Relaxed structures from a DFT study of a regular Hf-O bond near the interface of HfO2 on Si(001)

They can include metastable forms and reference structures, such as a clean host or a free molecule. Learned potentials proposed many of the starting structures, and made any amorphous part.

A reaction's end (H6Hf39O90Si104), relaxed in r2SCAN:
239
Lattice="10.8885 0 0 0 10.8885 0 -0.3885 -0.5417 31.6355" pbc="T T T"
O 1.336 9.353 0.157
O 1.196 4.15 0.27
Si 7.643 8.383 0.382
Si 0.163 10.48 0.398
Si 5.366 10.711 0.426
Si 2.408 3.074 0.539
Si 10.871 5.19 0.647
Si 7.45 3.18 0.73
Si 5.832 4.975 0.719
Si 2.397 8.22 0.683
Si 1.237 1.316 1.673
Si 9.33 9.479 1.691
Si 6.54 1.339 1.838
Si 9.307 4.027 1.921
Si 3.977 4.108 1.923
Si 6.698 6.796 1.892
Si 3.932 9.503 1.874
Si 1.143 6.749 1.962
Si 8.018 -0.016 3.106
Si 10.73 2.606 3.141
Si 2.554 0.019 3.169
Si 5.286 8.127 3.224
Si 10.632 8.155 3.196
Si 5.221 2.661 3.277
Si 2.59 5.446 3.266
Si 8.055 5.474 3.29
Si 9.358 1.307 4.537
Si 1.194 4.02 4.526
Si 1.159 9.527 4.514
Si 6.669 9.52 4.523
Si 3.877 1.32 4.622
Si 6.631 4.067 4.568
Si 3.914 6.809 4.618
Si 9.386 6.808 4.65
Si 5.294 -0.036 5.914
Si 10.703 -0.032 5.919
Si 2.529 2.7 5.948
Si 8.008 2.694 5.901
Si 5.272 5.421 5.947
Si 10.761 5.405 5.924
Si 2.521 8.175 5.914
Si 7.99 8.174 5.94
Si 1.165 1.337 7.284
Si 6.642 1.337 7.283
Si 3.904 4.061 7.308
Si 9.37 4.058 7.262
Si 1.205 6.782 7.301
Si 6.635 6.802 7.284
Si 3.91 9.508 7.268
Si 9.354 9.51 7.311
Si 2.552 -0.014 8.615
Si 10.713 2.709 8.641
Si 8.015 5.435 8.608
Si 5.254 8.143 8.636
Si 7.992 -0.018 8.669
Si 5.279 2.695 8.654
Si 2.559 5.429 8.679
Si 10.713 8.137 8.658
Si 3.886 1.333 10.004
Si 9.362 1.362 10.009
Si 1.179 4.056 10.026
Si 6.66 4.092 9.973
Si 3.936 6.785 10.033
Si 9.353 6.765 10.018
Si 1.214 9.512 9.985
Si 6.598 9.501 10.01
Si -0.13 0.006 11.334
Si 8.019 2.76 11.344
Si 5.228 -0.025 11.374
Si 2.543 2.693 11.387
Si 5.306 5.407 11.375
Si 10.721 5.419 11.398
Si 7.94 8.1 11.35
Si 2.563 8.16 11.361
Si 6.58 1.438 12.624
Si 9.346 9.508 12.573
Si 3.936 4.045 12.725
Si 1.24 6.779 12.719
Si 1.193 1.346 12.787
Si 9.368 4.07 12.792
Si 6.624 6.742 12.803
Si 3.884 9.494 12.782
Si 7.988 0.059 13.808
Si 10.677 8.159 13.938
Si 5.269 2.705 14.133
Si 2.646 5.427 14.097
Si 5.219 8.096 14.141
Si 2.544 -0.011 14.172
Si -0.122 2.745 14.176
Si 7.998 5.382 14.199
Si 6.683 9.607 15.15
Si 9.237 1.339 15.304
Si 9.467 6.781 15.405
Si 1.103 9.449 15.386
Si 1.318 4.111 15.531
Si 3.959 1.306 15.562
Si 6.596 4.039 15.601
Si 3.918 6.742 15.641
Si 8.113 8.355 16.429
Si 10.326 -0.271 16.552
Si 1.973 7.675 16.626
Si 0.334 5.894 16.722
Si 5.554 -0.007 16.751
Si 7.677 2.309 16.789
Si 2.92 2.959 16.899
Si 5.146 5.21 17.105
O 9.183 9.496 17.195
O 6.632 1.123 17.326
O 6.984 7.659 17.328
O 4.062 3.996 17.559
O 10.604 0.427 18.019
H 8.376 2.852 17.981
H 2.181 8.206 17.993
O 5.012 9.9 17.966
O -0.031 5.424 18.227
O 2.366 2.323 18.304
O 5.735 5.763 18.533
H 2.744 6.287 18.6
H 2.397 5.673 18.853
Hf 5.986 8.006 19.04
Hf 9.243 10.226 19.305
O 7.73 8.98 19.411
Hf 1.003 1.392 19.474
O 1.674 10.288 19.547
O 3.93 7.913 19.59
Hf 3.679 9.993 19.706
O 10.58 2.833 19.794
O 8.574 6.144 19.849
O 8.094 0.89 19.88
O 4.346 1.049 19.942
O 5.985 3.007 20.039
Hf 10.11 4.852 19.976
Hf 3.953 3.13 20.227
O 10.124 8.734 20.299
Hf 6.826 4.95 20.443
O 2.462 4.468 20.534
O 5.5 9.722 20.623
O 8.505 3.77 20.665
O 10.488 0.368 20.786
Hf 6.262 0.872 20.781
O 6.52 7.127 20.751
O 4.802 5.05 21.042
O 2.09 1.917 21.095
Hf 3.342 6.609 21.137
Hf 8.391 7.844 21.173
Hf 9.213 2.001 21.386
O 0.347 5.273 21.546
Hf 0.865 9.571 21.479
O 1.525 7.635 21.577
O 2.959 10.053 21.64
O 7.623 9.9 21.891
O 7.315 1.93 22.188
O 4.069 2.853 22.259
Hf 1.656 3.791 22.31
O 4.417 7.66 22.325
O 9.139 6.339 22.418
O 6.894 4.941 22.491
O -0.225 2.815 22.571
O 5.251 0.45 22.653
Hf 3.204 0.851 22.753
O 10.181 8.726 22.843
Hf 5.703 9.105 22.754
O 3.042 5.429 22.936
Hf 0.163 6.759 23.001
Hf 5.019 4.517 23.228
O 7.421 7.96 23.245
O 1.075 -0.264 23.272
O 9.229 0.76 23.4
O 2.045 2.24 23.699
Hf 8.625 9.75 23.721
Hf 7.838 6.004 24.017
Hf 0.212 1.463 24.099
Hf 6.786 1.482 24.098
O 0.868 5.035 24.064
O 1.641 7.723 24.346
O 6.006 3.249 24.412
O 6.683 10.348 24.444
O 3.305 -0.267 24.501
O 5.729 5.989 24.515
O 9.94 6.653 24.841
O 4.974 8.584 24.754
Hf 2.624 5.988 24.951
O 3.67 4.232 25.092
O 8.552 4.418 25.212
Hf 1.664 9.568 25.273
O 0.253 2.853 25.546
O 5.126 1.333 25.587
O 8.879 9.614 25.709
O 0.733 0.391 25.806
O 8.002 1.51 25.765
Hf 10.521 4.798 25.771
O 7.657 7.041 25.841
Hf 4.793 10.269 25.897
Hf 5.68 7.251 26.099
Hf 4.384 2.988 26.414
O 1.416 5.655 26.548
O 3.666 6.828 26.491
Hf 9.416 7.767 26.574
O 0.36 8.695 26.741
Hf 7.8 3.287 26.844
O 3.065 9.479 26.794
O 5.94 4.187 26.898
O 6.239 9.195 27.052
Hf 8.017 -0.137 27.31
O 2.512 2.692 27.349
Hf 0.484 1.823 27.367
O 9.776 3.377 27.36
O 9.897 5.986 27.512
O 4.502 0.325 27.94
O 9.826 0.492 27.87
O 7.099 1.699 28.014
Hf 2.335 6.667 28.12
O 6.126 6.731 28.115
O 8.903 8.893 28.219
O 1.441 0.218 28.557
O 7.83 4.322 28.742
O 3.678 5.29 28.683
Hf -0.063 9.717 28.695
O 4.738 2.951 28.771
Hf 3.132 9.929 28.812
Hf 5.862 4.888 28.882
Hf 10.091 4.622 29.022
O 1.651 8.461 29.008
O 0.534 2.974 29.097
O 6.946 -0.443 29.192
Hf 2.509 3.622 29.16
O 1.202 5.368 29.184
Hf 6.376 8.479 29.179
Hf 5.643 1.165 29.279
O 4.394 8.447 29.251
O 7.498 7.357 30.493
O 10.21 10.241 30.518
O 4.434 -0.029 30.649
O 2.783 2.428 30.743
O 5.365 4.869 30.799
H 7.271 2.3 30.885
O 9.771 5.12 30.915
H 2.662 6.999 31.165
O 6.096 9.021 31.581

A reaction's end (H6Hf39O90Si104), relaxed in r2SCAN:
239
Lattice="10.8885 0 0 0 10.8885 0 -0.3885 -0.5417 31.6355" pbc="T T T"
O 1.285 9.404 0.133
O 1.173 4.211 0.268
Si 7.615 8.425 0.357
Si 0.106 10.523 0.372
Si 5.319 10.746 0.377
Si 2.379 3.128 0.54
Si 10.846 5.251 0.637
Si 7.411 3.226 0.706
Si 5.794 5.019 0.697
Si 2.345 8.273 0.666
Si 1.188 1.367 1.646
Si 9.282 9.532 1.682
Si 6.489 1.385 1.8
Si 3.884 9.559 1.848
Si 9.267 4.084 1.893
Si 3.942 4.167 1.921
Si 6.657 6.846 1.868
Si 1.101 6.809 1.962
Si 7.966 0.039 3.087
Si 2.507 0.074 3.148
Si 10.687 2.662 3.119
Si 5.244 8.184 3.199
Si 10.586 8.211 3.192
Si 5.183 2.709 3.261
Si 2.551 5.506 3.261
Si 8.013 5.525 3.27
Si 9.311 1.368 4.518
Si 1.149 4.078 4.509
Si 1.117 9.585 4.504
Si 6.621 9.576 4.508
Si 3.831 1.374 4.606
Si 6.592 4.119 4.554
Si 3.874 6.873 4.607
Si 9.338 6.86 4.64
Si 5.247 0.019 5.905
Si 10.657 0.029 5.904
Si 2.483 2.76 5.931
Si 7.968 2.751 5.894
Si 5.231 5.479 5.932
Si 10.718 5.459 5.916
Si 2.48 8.234 5.909
Si 7.943 8.231 5.928
Si 1.119 1.403 7.27
Si 6.599 1.395 7.276
Si 3.857 4.121 7.293
Si 9.328 4.114 7.261
Si 1.162 6.839 7.294
Si 6.589 6.861 7.276
Si 3.867 9.568 7.268
Si 9.308 9.572 7.296
Si 2.507 0.057 8.604
Si 5.232 2.758 8.641
Si 10.67 2.763 8.644
Si 7.97 5.498 8.601
Si 5.213 8.202 8.639
Si 10.667 8.2 8.645
Si 7.949 0.041 8.666
Si 2.517 5.485 8.675
Si 3.848 1.396 9.999
Si 9.317 1.416 10.018
Si 1.139 4.111 10.027
Si 6.609 4.156 9.962
Si 3.892 6.843 10.035
Si 9.306 6.832 10.009
Si 1.161 9.588 9.966
Si 6.56 9.562 10.017
Si 7.959 2.822 11.335
Si 2.515 8.246 11.331
Si 5.191 0.044 11.378
Si 10.71 0.055 11.351
Si 2.509 2.749 11.391
Si 5.27 5.468 11.384
Si 10.671 5.484 11.383
Si 7.903 8.163 11.364
Si 6.536 1.509 12.646
Si 9.299 9.561 12.617
Si 3.902 4.102 12.733
Si 1.185 6.876 12.673
Si 1.161 1.393 12.79
Si 9.3 4.141 12.77
Si 6.586 6.808 12.821
Si 3.839 9.559 12.771
Si 7.938 0.126 13.844
Si 2.604 5.556 14.019
Si 10.634 8.189 13.978
Si 10.707 2.816 14.12
Si 5.169 8.17 14.145
Si 2.516 0.029 14.192
Si 5.226 2.765 14.175
Si 7.956 5.443 14.227
Si 6.61 9.682 15.191
Si 9.218 1.422 15.308
Si 1.246 4.248 15.371
Si 1.092 9.462 15.413
Si 9.427 6.814 15.48
Si 3.913 1.349 15.603
Si 6.554 4.119 15.647
Si 3.868 6.801 15.627
Si 8.057 8.423 16.439
Si 10.324 -0.211 16.517
Si 2.763 3.084 16.716
Si 1.946 7.684 16.689
Si 5.539 0.086 16.846
Si 7.678 2.403 16.809
Si 0.323 5.903 16.787
Si 5.05 5.281 17.132
O 9.141 9.581 17.166
O 6.646 1.212 17.341
O 3.928 4.061 17.413
O 6.942 7.793 17.405
O 1.773 2.591 17.892
O 10.66 0.417 18.007
H 8.416 2.93 17.983
H 2.191 8.125 18.079
O 5.097 10.068 18.177
O 0.096 5.376 18.322
O 5.597 5.912 18.569
H 3.16 0.964 18.864
Hf 5.943 8.069 19.117
Hf 9.333 10.22 19.248
Hf 1.163 1.407 19.342
H 2.189 4.795 19.273
O 7.752 9.028 19.505
O 1.685 10.181 19.598
O 5.987 3.309 19.65
O 8.581 6.114 19.711
O 3.893 8.026 19.662
O 10.574 2.774 19.822
O 2.978 4.896 19.82
O 8.182 0.865 19.896
Hf 3.688 10.239 19.858
Hf 10.153 4.79 20.047
O 10.251 8.669 20.055
Hf 4.179 3.199 20.376
Hf 6.862 4.954 20.431
O 8.511 3.753 20.647
O 4.644 1.092 20.709
O 10.569 0.318 20.815
O 2.161 2.468 20.773
O 5.484 9.56 20.796
O 6.579 7.158 20.877
Hf 6.565 0.433 21.022
Hf 8.612 7.706 21.021
Hf 3.382 6.626 21.082
Hf 9.289 2.005 21.335
O 4.902 4.972 21.264
O 0.745 5.038 21.408
Hf 0.889 9.516 21.414
O 1.62 7.576 21.492
O 2.804 10.332 21.786
O 7.818 9.846 21.967
O 7.324 1.906 22.145
O 9.366 6.004 22.163
O 10.219 8.343 22.423
O 4.015 2.872 22.479
Hf 1.756 3.559 22.505
O 7.015 4.792 22.536
O 4.375 7.567 22.452
O -0.217 2.767 22.668
Hf 5.908 8.696 22.723
O 3.034 5.326 22.887
Hf 0.34 6.541 22.872
O 5.688 0.052 23.062
Hf 3.677 0.783 23.052
O 7.763 7.838 23.208
O 9.141 0.75 23.379
Hf 5.151 4.438 23.353
O 1.932 1.739 23.492
Hf 9.141 9.602 23.534
O 0.404 10.195 23.558
Hf 7.994 5.909 23.949
O 0.934 4.901 24.069
Hf 0.084 1.372 24.228
Hf 7.186 1.42 24.177
O 1.63 7.6 24.274
O 3.251 10.125 24.346
O 5.821 5.997 24.446
O 6.159 3.03 24.545
O 10.001 6.614 24.701
O 5.458 8.701 24.719
Hf 2.697 5.963 24.915
O 3.748 4.188 25.096
O 4.231 1.325 25.189
O 8.664 4.393 25.179
Hf 1.571 9.451 25.271
O 8.838 9.521 25.477
O 6.574 0.162 25.624
O 0.405 2.845 25.552
O 8.531 1.682 25.703
Hf -0.278 4.775 25.776
O 7.726 6.887 25.823
Hf 4.702 10.281 25.84
O 0.866 0.394 25.868
Hf 5.792 7.229 26.137
Hf 4.349 2.877 26.421
O 3.751 6.887 26.374
O 1.505 5.69 26.519
Hf 9.421 7.719 26.52
O 0.338 8.648 26.717
Hf 7.864 3.316 26.822
O 3.016 9.442 26.816
O 5.956 4.144 26.888
O 6.124 9.047 27.133
Hf 7.937 -0.165 27.15
O 9.868 3.429 27.349
Hf 0.491 1.82 27.408
O 2.525 2.736 27.387
O 9.959 5.998 27.466
O 4.473 0.391 27.833
O 9.813 0.477 27.794
O 7.045 1.692 27.823
Hf 2.441 6.744 28.101
O 6.166 6.688 28.134
O 8.881 8.898 28.076
O 1.405 0.239 28.602
O 3.733 5.317 28.621
O 7.887 4.308 28.716
Hf -0.135 9.738 28.675
O 4.757 2.945 28.798
Hf 3.078 9.947 28.779
Hf 5.897 4.84 28.861
Hf 10.163 4.669 29.017
O 1.599 8.498 28.988
O 6.925 -0.452 29.097
O 0.566 3.021 29.128
O 1.264 5.439 29.147
Hf 5.658 1.148 29.199
Hf 2.543 3.682 29.173
O 4.26 8.352 29.191
Hf 6.265 8.468 29.172
O 4.421 -0.048 30.549
O 7.488 7.409 30.47
O 10.125 10.251 30.489
O 2.781 2.483 30.759
O 5.339 4.895 30.771
H 7.223 2.343 30.855
O 9.786 5.195 30.889
H 2.609 7.041 31.155
O 6.038 9.041 31.539

A reaction's end (H6Hf39O90Si104), relaxed in r2SCAN:
239
Lattice="10.8885 0 0 0 10.8885 0 -0.3885 -0.5417 31.6355" pbc="T T T"
O 1.271 9.291 0.157
O 1.158 4.103 0.282
Si 7.613 8.35 0.385
Si 0.135 10.455 0.402
Si 5.333 10.683 0.416
Si 2.388 3.045 0.536
Si 7.41 3.148 0.73
Si 5.799 4.946 0.722
Si 10.85 5.159 0.658
Si 2.354 8.179 0.676
Si 1.215 1.279 1.672
Si 9.295 9.449 1.687
Si 6.503 1.303 1.833
Si 9.27 3.992 1.913
Si 3.945 4.076 1.927
Si 6.664 6.763 1.896
Si 3.892 9.466 1.858
Si 1.116 6.71 1.975
Si 10.688 2.561 3.128
Si 7.973 10.83 3.101
Si 2.516 -0.029 3.165
Si 5.238 8.086 3.215
Si 10.59 8.114 3.192
Si 5.18 2.618 3.274
Si 2.552 5.401 3.276
Si 8.013 5.429 3.289
Si 9.314 1.264 4.528
Si 1.144 3.971 4.516
Si 1.117 9.481 4.51
Si 6.62 9.476 4.512
Si 3.834 1.27 4.613
Si 6.586 4.021 4.566
Si 3.873 6.767 4.619
Si 9.342 6.763 4.643
Si 5.243 -0.09 5.906
Si 10.651 -0.083 5.91
Si 2.471 2.641 5.931
Si 7.958 2.641 5.896
Si 5.221 5.369 5.945
Si 10.709 5.35 5.915
Si 2.47 8.122 5.912
Si 7.936 8.122 5.926
Si 1.111 1.283 7.277
Si 6.587 1.282 7.273
Si 3.838 3.999 7.287
Si 9.316 4.005 7.256
Si 1.15 6.722 7.292
Si 6.584 6.752 7.276
Si 3.861 9.453 7.263
Si 9.298 9.457 7.295
Si 2.495 -0.074 8.604
Si 5.206 2.633 8.631
Si 10.653 2.649 8.635
Si 7.957 5.381 8.6
Si 5.197 8.08 8.633
Si 10.648 8.074 8.638
Si 7.929 -0.082 8.655
Si 2.492 5.352 8.666
Si 6.576 4.039 9.938
Si 3.825 1.269 9.994
Si 9.293 1.299 9.991
Si 1.108 3.992 10.031
Si 3.875 6.699 10.008
Si 9.295 6.709 10.013
Si 1.153 9.44 9.957
Si 6.544 9.437 10.008
Si 10.687 -0.075 11.298
Si 7.919 2.703 11.294
Si 2.49 8.059 11.317
Si 5.165 -0.093 11.364
Si 2.477 2.621 11.381
Si 5.237 5.335 11.372
Si 10.644 5.359 11.406
Si 7.877 8.028 11.355
Si 6.507 1.394 12.607
Si 9.292 9.437 12.568
Si 1.11 1.254 12.746
Si 3.866 3.973 12.727
Si 1.183 6.711 12.727
Si 3.824 9.37 12.718
Si 9.219 4.023 12.751
Si 6.551 6.669 12.81
Si 7.927 0.01 13.765
Si 10.608 8.077 13.952
Si 2.457 -0.184 14.072
Si 5.18 2.622 14.145
Si 10.608 2.666 14.053
Si 2.587 5.35 14.114
Si 5.158 8.027 14.145
Si 7.879 5.31 14.248
Si 6.643 9.559 15.108
Si 9.162 1.282 15.273
Si 3.867 1.081 15.428
Si 1.114 4.003 15.382
Si 9.385 6.715 15.431
Si 1.058 9.351 15.401
Si 6.449 3.967 15.691
Si 3.885 6.67 15.69
H 3.739 3.69 16.378
Si 8.11 8.388 16.417
Si 10.331 -0.268 16.532
Si 2.65 2.686 16.56
Si 5.51 -0.068 16.718
Si 0.286 5.799 16.684
Si 1.924 7.564 16.657
Si 7.62 2.253 16.782
O 9.182 9.515 17.183
O 6.555 1.08 17.308
Si 5.199 5.319 17.323
O 6.933 7.823 17.332
O 10.642 0.45 17.983
H 8.347 2.77 17.967
O 4.976 9.888 17.962
H 2.071 7.973 18.076
O 2.347 2.379 18.153
H 3.115 4.732 18.184
O 0.038 5.364 18.22
O 4.048 4.567 18.366
O 6.078 5.877 18.595
Hf 6.059 8.068 19.118
Hf 9.304 10.274 19.303
Hf 1.074 1.452 19.439
O 7.813 9.012 19.446
O 1.736 10.347 19.525
O 3.974 7.912 19.603
Hf 3.731 10.043 19.711
O 10.625 2.861 19.788
O 8.137 0.926 19.883
O 4.384 1.118 19.928
O 8.684 6.215 19.901
Hf 10.181 4.888 19.997
O 6.049 3.073 20.06
Hf 4.021 3.241 20.24
O 10.209 8.793 20.291
O 2.523 4.606 20.549
Hf 6.921 5.029 20.504
O 5.561 9.778 20.615
O 8.574 3.818 20.678
O 10.553 0.421 20.771
Hf 6.302 0.956 20.776
O 6.615 7.206 20.851
O 2.158 2.028 21.047
O 4.892 5.125 21.1
Hf 3.394 6.664 21.178
Hf 8.498 7.913 21.223
Hf 9.276 2.04 21.388
Hf 0.915 9.623 21.481
O 0.399 5.319 21.578
O 1.576 7.689 21.605
O 2.995 10.123 21.638
O 7.697 9.929 21.913
O 7.372 1.98 22.192
O 4.115 2.926 22.287
Hf 1.722 3.855 22.322
O 4.464 7.739 22.356
O 6.973 4.969 22.549
O 9.197 6.38 22.465
O 5.307 0.504 22.648
O -0.162 2.859 22.566
Hf 3.267 0.908 22.754
O 10.217 8.765 22.833
Hf 5.786 9.144 22.765
O 3.099 5.484 22.974
Hf 0.221 6.803 23.032
O 1.106 -0.223 23.281
Hf 5.081 4.566 23.262
O 7.498 8.016 23.314
O 9.278 0.818 23.412
O 2.094 2.284 23.69
Hf 8.681 9.803 23.753
Hf 0.263 1.516 24.104
Hf 6.844 1.532 24.105
O 0.923 5.077 24.09
Hf 7.899 6.052 24.056
O 6.069 3.294 24.445
O 1.688 7.765 24.372
O 6.735 10.402 24.447
O 3.351 -0.216 24.495
O 5.779 6.041 24.54
O 5.034 8.636 24.766
O 9.998 6.698 24.874
Hf 2.677 6.032 24.986
O 3.723 4.274 25.123
O 8.609 4.459 25.246
Hf 1.706 9.616 25.281
O 5.17 1.375 25.593
O 0.307 2.898 25.558
O 8.912 9.648 25.738
O 0.773 0.439 25.812
O 8.047 1.542 25.786
Hf -0.311 4.841 25.798
O 7.707 7.068 25.891
Hf 4.831 10.314 25.903
Hf 5.729 7.301 26.118
Hf 4.43 3.02 26.437
O 3.717 6.882 26.515
O 1.472 5.699 26.584
Hf 9.465 7.802 26.605
O 0.397 8.754 26.75
O 3.1 9.533 26.793
Hf 7.848 3.315 26.86
O 5.988 4.209 26.929
O 6.274 9.233 27.074
Hf 8.056 -0.114 27.341
Hf 0.525 1.859 27.378
O 2.557 2.722 27.362
O 9.826 3.412 27.377
O 9.953 6.024 27.542
O 9.865 0.531 27.884
O 4.545 0.355 27.95
O 7.137 1.719 28.038
O 6.163 6.755 28.127
Hf 2.407 6.709 28.159
O 8.948 8.931 28.243
O 1.479 0.257 28.57
O 3.734 5.308 28.684
Hf -0.024 9.755 28.709
O 4.778 2.969 28.793
O 7.877 4.343 28.762
Hf 3.164 9.97 28.821
Hf 5.915 4.914 28.903
Hf 10.148 4.653 29.04
O 1.679 8.504 29.026
O 0.583 3.008 29.107
O 6.97 -0.431 29.226
Hf 2.56 3.647 29.174
O 1.262 5.399 29.217
O 4.382 8.427 29.217
Hf 6.37 8.496 29.195
Hf 5.684 1.187 29.299
O 7.474 7.332 30.494
O 10.217 10.267 30.526
O 4.42 -0.054 30.631
O 2.79 2.43 30.752
O 5.355 4.86 30.809
H 7.238 2.275 30.883
O 9.778 5.128 30.928
H 2.62 6.958 31.159
O 6.063 8.99 31.572

A reaction's end (H6Hf39O90Si104), relaxed in HSE06:
239
Lattice="10.8885 0 0 0 10.8885 0 -0.3885 -0.5417 31.6355" pbc="T T T"
O 1.341 9.361 0.187
O 1.188 4.145 0.307
Si 7.642 8.398 0.405
Si 0.168 10.486 0.409
Si 5.376 10.726 0.45
Si 2.405 3.078 0.563
Si 5.836 4.976 0.741
Si 10.87 5.193 0.662
Si 2.398 8.231 0.715
Si 7.449 3.188 0.773
Si 1.234 1.321 1.693
Si 9.333 9.489 1.707
Si 6.54 1.346 1.872
Si 9.307 4.04 1.945
Si 3.978 4.113 1.94
Si 6.696 6.806 1.907
Si 3.934 9.517 1.896
Si 1.139 6.754 1.98
Si 8.021 -0.011 3.126
Si 2.552 0.027 3.187
Si 10.729 2.612 3.157
Si 5.284 8.134 3.239
Si 10.628 8.16 3.21
Si 5.217 2.668 3.297
Si 2.588 5.451 3.28
Si 8.05 5.484 3.305
Si 1.193 4.025 4.537
Si 1.157 9.532 4.524
Si 6.669 9.525 4.535
Si 3.873 1.327 4.638
Si 9.357 1.314 4.552
Si 6.628 4.075 4.578
Si 3.911 6.816 4.63
Si 9.382 6.816 4.664
Si 5.291 -0.033 5.921
Si 10.7 -0.029 5.927
Si 8.003 2.699 5.908
Si 10.758 5.409 5.93
Si 2.516 8.179 5.922
Si 2.524 2.706 5.959
Si 5.268 5.426 5.954
Si 7.987 8.179 5.951
Si 1.161 1.341 7.29
Si 6.638 1.341 7.287
Si 3.901 4.066 7.314
Si 9.366 4.062 7.265
Si 1.201 6.785 7.305
Si 6.63 6.805 7.29
Si 3.907 9.511 7.271
Si 9.35 9.515 7.317
Si 2.548 -0.013 8.615
Si 10.707 2.711 8.641
Si 8.011 5.437 8.608
Si 5.248 8.145 8.636
Si 7.986 -0.014 8.67
Si 5.274 2.697 8.655
Si 2.554 5.431 8.68
Si 10.708 8.139 8.659
Si 3.882 1.333 10
Si 9.357 1.364 10.007
Si 1.174 4.057 10.021
Si 6.656 4.093 9.969
Si 3.93 6.787 10.031
Si 9.348 6.766 10.014
Si 1.208 9.514 9.981
Si 6.592 9.503 10.006
Si -0.137 0.006 11.326
Si 8.013 2.762 11.337
Si 7.932 8.1 11.34
Si 5.221 -0.026 11.368
Si 2.535 2.691 11.377
Si 5.3 5.408 11.367
Si 10.715 5.419 11.391
Si 2.557 8.161 11.354
Si 6.575 1.439 12.613
Si 9.337 9.507 12.56
Si 3.928 4.043 12.709
Si 1.234 6.779 12.708
Si 1.186 1.344 12.775
Si 9.362 4.07 12.782
Si 6.618 6.742 12.791
Si 3.877 9.494 12.773
Si 7.98 0.056 13.793
Si 10.668 8.156 13.921
Si 5.261 2.705 14.114
Si 2.638 5.423 14.078
Si 5.212 8.093 14.126
Si 2.535 -0.014 14.159
Si -0.129 2.742 14.16
Si 7.991 5.383 14.183
Si 6.674 9.604 15.136
Si 9.233 1.333 15.285
Si 9.46 6.782 15.388
Si 1.093 9.443 15.368
Si 3.953 1.305 15.538
Si 1.311 4.109 15.509
Si 6.585 4.04 15.576
Si 3.91 6.733 15.616
Si 8.107 8.358 16.415
Si 10.318 -0.277 16.54
Si 1.964 7.661 16.597
Si 5.543 -0.005 16.732
Si 0.323 5.886 16.7
Si 7.667 2.307 16.753
Si 2.913 2.957 16.873
Si 5.137 5.207 17.085
O 9.175 9.496 17.183
O 6.623 1.126 17.289
O 6.98 7.675 17.319
O 4.051 3.996 17.524
H 8.363 2.845 17.947
O 10.602 0.414 18.008
H 2.178 8.194 17.961
O 5.003 9.916 17.956
O -0.051 5.417 18.2
O 2.351 2.314 18.267
O 5.727 5.76 18.51
H 2.724 6.301 18.565
H 2.401 5.673 18.815
Hf 5.987 8.004 19.034
Hf 9.243 10.221 19.298
O 7.734 8.97 19.414
Hf 1.008 1.39 19.457
O 1.681 10.293 19.542
O 3.93 7.919 19.584
Hf 3.686 9.999 19.707
O 10.583 2.829 19.789
O 8.094 0.879 19.887
O 8.581 6.136 19.861
O 4.348 1.055 19.957
Hf 10.114 4.846 19.96
O 5.984 3.004 20.059
Hf 3.957 3.137 20.248
O 10.12 8.74 20.304
O 2.474 4.487 20.536
Hf 6.831 4.945 20.454
O 5.504 9.725 20.619
O 8.512 3.765 20.654
O 6.523 7.114 20.735
O 10.494 0.369 20.769
Hf 6.263 0.871 20.79
O 2.097 1.935 21.077
O 4.809 5.05 21.051
Hf 3.347 6.614 21.138
Hf 8.388 7.84 21.17
Hf 9.218 1.998 21.377
O 0.342 5.271 21.539
Hf 0.863 9.571 21.473
O 1.525 7.636 21.576
O 2.953 10.059 21.633
O 7.617 9.892 21.898
O 7.327 1.917 22.198
O 4.062 2.861 22.267
Hf 1.653 3.796 22.305
O 4.423 7.665 22.321
O 9.14 6.348 22.426
O 6.898 4.937 22.498
O -0.222 2.809 22.565
O 5.248 0.452 22.655
Hf 3.198 0.85 22.748
O 10.188 8.729 22.845
Hf 5.705 9.107 22.76
O 3.045 5.438 22.936
Hf 0.162 6.761 22.998
Hf 5.018 4.525 23.233
O 7.421 7.957 23.243
O 1.086 -0.259 23.266
O 9.246 0.747 23.398
O 2.042 2.241 23.685
Hf 8.623 9.747 23.719
Hf 7.843 6.003 24.024
Hf 0.215 1.464 24.094
Hf 6.774 1.482 24.105
O 0.872 5.04 24.062
O 1.637 7.724 24.348
O 5.981 3.241 24.419
O 6.684 10.348 24.438
O 3.313 -0.271 24.497
O 5.743 5.986 24.522
O 9.941 6.644 24.843
O 4.985 8.579 24.761
Hf 2.62 5.992 24.949
O 3.673 4.244 25.089
O 8.556 4.414 25.224
Hf 1.669 9.572 25.268
O 0.254 2.849 25.545
O 5.127 1.326 25.6
O 8.875 9.604 25.708
O 0.743 0.395 25.797
O 7.992 1.507 25.768
Hf 10.524 4.794 25.773
O 7.663 7.039 25.845
Hf 4.797 10.262 25.898
Hf 5.689 7.246 26.109
Hf 4.393 2.995 26.401
O 1.421 5.654 26.547
O 3.668 6.824 26.491
Hf 9.426 7.765 26.572
O 0.359 8.706 26.735
O 3.069 9.482 26.788
Hf 7.813 3.28 26.861
O 5.95 4.169 26.913
O 6.237 9.181 27.056
Hf 8.032 -0.143 27.315
O 2.528 2.689 27.349
Hf 0.499 1.819 27.364
O 9.792 3.38 27.363
O 9.91 5.983 27.514
O 4.517 0.305 27.948
O 9.842 0.487 27.866
O 7.125 1.688 28.03
Hf 2.344 6.65 28.118
O 6.125 6.721 28.127
O 8.921 8.894 28.215
O 1.451 0.209 28.554
O 7.838 4.315 28.745
O 3.689 5.274 28.684
Hf -0.053 9.716 28.697
O 4.749 2.935 28.783
Hf 3.138 9.919 28.8
Hf 5.865 4.872 28.896
Hf 10.107 4.618 29.027
O 1.661 8.449 28.993
O 0.548 2.97 29.09
O 6.957 -0.457 29.186
Hf 2.521 3.609 29.167
O 1.219 5.353 29.186
Hf 6.377 8.473 29.184
Hf 5.658 1.15 29.281
O 4.402 8.454 29.267
O 7.491 7.375 30.517
O 10.232 10.237 30.525
O 4.465 -0.013 30.671
O 2.772 2.438 30.766
O 5.381 4.846 30.815
H 7.276 2.304 30.932
O 9.789 5.11 30.92
H 2.662 7.012 31.198
O 6.102 9.036 31.617
